Relaxed point defects in Cu2ZnGeTeS3 (Cm)

Each is one defect in a periodic cell, named by the atoms that it adds and removes. Nearby atoms may have rearranged, and its site needn't be the most stable one. Unless it was free, the lattice is the bulk crystal's, which may come from another functional.

Zr in place of one Ge atom (Cu12Ge5S18Te6Zn6Zr), loosely relaxed in r2SCAN:
48
Lattice="3.9546 7.6567 5.4926 7.7231 3.8284 -5.4891 -7.8472 3.8284 -5.4937" pbc="T T T"
Zn 1.938 7.665 -8.457
Te -0.108 7.67 -6.895
S 3.725 7.66 -6.946
Cu -0.077 5.505 -5.508
Cu -3.966 5.993 -5.521
Cu -0.064 9.797 -5.481
Cu 3.841 13.626 -5.464
Cu 3.805 5.926 -5.448
Cu 3.813 9.375 -5.437
S -2.003 5.902 -4.351
S 5.783 5.665 -4.319
S -5.887 5.802 -4.292
S 1.852 5.823 -4.28
S 1.862 9.525 -4.271
S 5.782 9.643 -4.295
S -2.013 9.703 -4.291
S 5.784 13.329 -4.283
S 1.887 13.475 -4.282
Zr -2.209 3.811 -3.097
Zn 2.016 3.851 -2.97
Zn 5.934 7.638 -3.004
Zn -1.859 7.774 -2.96
Zn 2.026 11.499 -2.96
Ge 5.695 3.841 -2.929
Ge 1.802 7.669 -2.919
Ge 5.707 11.479 -2.917
S 3.892 3.851 -1.572
S 7.792 7.646 -1.559
S 0.003 7.63 -1.547
S 3.9 11.475 -1.541
Te -0.07 3.811 -1.433
Te 3.876 7.642 -1.424
Te -3.934 7.662 -1.377
Te -0.038 11.483 -1.36
Te 7.746 11.46 -1.372
Cu 0.028 1.673 0.021
Cu 3.9 5.519 0.001
Cu 0.006 5.939 0.009
Cu -0.002 9.32 -0.007
Cu 7.798 9.312 0.012
Cu 3.916 9.783 -0.002
S 1.973 9.388 1.13
S 1.95 5.623 1.184
S 5.857 9.523 1.204
Zn 2.103 7.527 2.539
Ge 1.875 3.804 2.57
Ge 5.758 7.695 2.582
S 3.968 7.651 3.96

Zr in place of one Ge atom (Cu12Ge5S18Te6Zn6Zr, charge -2), loosely relaxed in r2SCAN:
48
Lattice="3.9546 7.6567 5.4926 7.7231 3.8284 -5.4891 -7.8472 3.8284 -5.4937" pbc="T T T"
Zn 2.055 7.564 -8.554
S 3.987 7.63 -7.327
Te -0.006 7.699 -6.939
Cu 3.83 5.994 -5.714
Cu 3.893 9.183 -5.633
Cu -3.957 5.993 -5.548
Cu 0.018 9.837 -5.431
Cu 3.861 13.645 -5.425
Cu -0.119 5.812 -5.229
S 5.869 9.533 -4.485
S -5.914 5.743 -4.381
S 5.747 5.671 -4.397
S 1.956 5.924 -4.31
S 2.007 9.557 -4.271
S -2.137 6.258 -4.24
S -1.967 9.78 -4.234
S 1.932 13.451 -4.218
Zr -1.925 3.826 -3.7
Zn 5.977 7.668 -3.107
Ge 5.247 11.393 -3.139
Zn 2.092 3.912 -3.008
Ge 5.751 3.873 -2.958
Ge 1.885 7.726 -2.919
Zn -1.846 7.954 -2.786
Zn 2.572 11.495 -2.828
Te -0.079 3.802 -1.645
S 3.948 3.912 -1.591
S 7.819 7.635 -1.603
S 0.097 7.673 -1.532
Te 3.981 7.71 -1.422
Te 7.352 11.4 -1.421
Te 0.091 11.514 -1.432
Te -3.986 7.644 -1.316
S 3.177 11.49 -0.525
Cu -0.018 1.729 -0.081
Cu 0.104 5.865 -0.124
Cu 3.952 5.571 0.022
Cu 7.861 9.304 0.021
Cu 0.121 9.42 -0.004
Cu 3.889 9.553 0.318
S -1.873 9.471 1.081
S 1.973 5.542 1.182
S 1.895 9.05 1.305
S 5.93 9.498 1.273
Ge 1.905 3.705 2.521
Zn 1.857 7.311 2.74
Ge 5.75 7.73 2.697
S 3.873 7.613 3.978

Zr in place of one Ge atom (Cu12Ge5S18Te6Zn6Zr, charge -1, atomic moments summing to 0.7 μB), loosely relaxed in r2SCAN:
48
Lattice="3.9546 7.6567 5.4926 7.7231 3.8284 -5.4891 -7.8472 3.8284 -5.4937" pbc="T T T"
Zn 1.891 7.669 -8.507
S 3.721 7.682 -7.035
Te -0.127 7.689 -6.929
Cu -0.035 5.541 -5.516
Cu 3.793 5.974 -5.495
Cu -0.102 9.799 -5.46
Cu -3.891 6.042 -5.377
Cu 3.778 9.343 -5.442
Cu 3.837 13.584 -5.423
S 5.767 5.668 -4.343
S -5.938 5.822 -4.345
S 1.868 5.851 -4.275
S -1.899 6.042 -4.302
S 5.765 9.608 -4.307
S -2.052 9.706 -4.276
S 5.799 13.28 -4.277
S 1.839 9.544 -4.246
S 1.873 13.45 -4.244
Zr -2.489 3.811 -3.462
Zn 1.916 3.846 -2.954
Zn 5.935 7.619 -3.015
Ge 5.643 3.846 -2.931
Ge 1.803 7.68 -2.9
Zn -1.822 7.857 -2.893
Ge 5.728 11.434 -2.896
Zn 2.036 11.499 -2.886
Te -0.302 3.829 -1.636
S 3.836 3.819 -1.568
S 7.78 7.648 -1.549
S 0.034 7.665 -1.485
S 3.925 11.479 -1.513
Te -3.948 7.642 -1.369
Te 3.893 7.609 -1.425
Te 7.78 11.465 -1.373
Te 0.168 11.482 -1.1
Cu -0.028 1.78 -0.102
Cu -0.043 5.848 -0.073
Cu 3.87 5.478 0.015
Cu 7.795 9.317 0.027
Cu 3.95 9.759 -0.028
Cu 0.112 9.288 0.162
S 1.897 5.578 1.167
S 2.109 9.258 1.203
S 5.856 9.568 1.195
Ge 1.859 3.78 2.566
Zn 2.164 7.427 2.589
Ge 5.844 7.724 2.674
S 3.96 7.615 4.03
